Relaxed surfaces of CaRh2Sn4 (Pnma)

Miller indices refer to the conventional cell with roughly a = 18.7 Å, b = 4.5 Å, c = 7.3 Å. A slab's termination, or an adsorbate's site, needn't be the most stable one. Unless it was free, the lattice is the bulk crystal's, which may come from another functional.

A (100) slab with CO added as an adsorbate (CCa8ORh16Sn32), relaxed in RPBE with the first 28 atoms held:
58
Lattice="4.5021 7.3564 0 -4.5021 7.3564 0 0 0 32.4064" pbc="T T F"
Sn -1.126 7.057 6.448
Sn 3.377 7.057 6.448
Sn 1.126 2.827 6.767
Sn 1.126 10.184 6.767
Rh -3.377 5.596 7.042
Rh 1.126 5.596 7.042
Sn -1.126 4.555 8.195
Rh -1.126 9.167 8.23
Rh 3.377 9.167 8.23
Sn -1.126 11.911 8.195
Sn -3.377 7.598 8.831
Sn 1.126 7.598 8.831
Ca 1.126 3.612 10.23
Ca 1.126 10.968 10.23
Sn -1.126 8.79 10.971
Sn 3.377 8.79 10.971
Sn -1.126 5.684 11.183
Sn 3.377 5.684 11.183
Rh -3.377 7.218 11.568
Rh 1.126 7.218 11.568
Rh -1.126 3.539 12.909
Rh -1.126 10.896 12.909
Sn 1.126 2.006 13.294
Sn 1.126 9.362 13.294
Sn 1.126 5.112 13.506
Sn 1.126 12.468 13.506
Ca -1.126 7.29 14.247
Ca 3.377 7.29 14.247
Sn -1.125 3.768 15.666
Sn -1.125 11.132 15.658
Rh 1.131 5.484 16.256
Sn -3.382 8.3 16.325
Sn 1.131 8.3 16.325
Rh 1.12 12.841 16.255
Sn -1.125 6.389 17.54
Sn 3.377 6.384 17.564
Rh -1.125 9.201 17.635
Rh 3.377 9.19 17.662
Sn 1.108 3.541 18.173
Sn 1.143 10.897 18.173
Ca -3.385 7.447 19.635
Ca 1.134 7.447 19.635
Sn -1.125 9.618 20.345
Sn -1.125 2.187 20.439
Sn -1.125 5.304 20.459
Sn -1.125 12.751 20.63
Rh 1.126 3.798 20.896
Rh 1.125 11.155 20.896
Rh -1.125 7.465 22.098
Sn -3.26 9.011 22.748
Sn 1.009 9.011 22.748
Rh 3.377 7.422 22.757
Sn -3.241 5.905 22.856
Sn 0.99 5.905 22.856
Ca -1.125 3.606 23.449
Ca -1.125 11.222 23.488
C 3.377 7.521 24.593
O 3.377 7.566 25.768

A (100) slab with CO added as an adsorbate (CCa8ORh16Sn32), relaxed in RPBE with the first 28 atoms held:
58
Lattice="4.5021 7.3564 0 -4.5021 7.3564 0 0 0 32.4064" pbc="T T F"
Ca -1.126 3.771 6.49
Ca -1.126 11.127 6.49
Sn -3.377 5.986 7.03
Sn 1.126 5.986 7.03
Sn -3.377 8.991 7.112
Sn 1.126 8.991 7.112
Rh -1.126 7.497 7.724
Rh 3.377 7.497 7.724
Rh 1.126 3.812 8.979
Rh 1.126 11.168 8.979
Sn -1.126 5.342 9.372
Sn -1.126 12.698 9.372
Sn -1.126 2.225 9.523
Sn -1.126 9.581 9.523
Ca -3.377 7.423 10.278
Ca 1.126 7.423 10.278
Sn 1.126 3.541 11.689
Sn 1.126 10.897 11.689
Rh -1.126 1.871 12.291
Rh -1.126 9.227 12.291
Sn -1.126 6.4 12.357
Sn 3.377 6.4 12.357
Rh 1.126 5.485 13.646
Sn -3.377 8.313 13.579
Sn 1.126 8.313 13.579
Rh 1.126 12.842 13.646
Sn -1.126 3.816 14.247
Sn -1.126 11.172 14.247
Ca -1.124 7.282 15.652
Ca 3.375 7.282 15.652
Sn 1.126 5.124 16.424
Sn 1.126 12.476 16.417
Sn 1.126 2.009 16.582
Sn 1.126 9.374 16.586
Rh -1.121 3.549 16.985
Rh -1.13 10.905 16.985
Rh -3.376 7.221 18.312
Rh 1.126 7.235 18.337
Sn -1.116 5.679 18.753
Sn 3.367 5.679 18.753
Sn -1.113 8.797 18.877
Sn 3.364 8.797 18.877
Ca 1.126 3.586 19.672
Ca 1.126 10.995 19.699
Sn -3.376 7.585 20.995
Sn 1.126 7.559 21.083
Rh -1.104 9.199 21.617
Rh 3.355 9.2 21.615
Sn -1.065 4.571 21.773
Sn -1.186 11.927 21.772
Rh -3.377 5.602 22.836
Sn 1.126 10.214 23.078
Sn 1.125 2.684 23.209
Rh 1.128 5.664 23.162
Sn -1.223 7.157 23.411
Sn 3.476 7.159 23.408
C 1.139 5.348 25.013
O 1.15 5.206 26.17
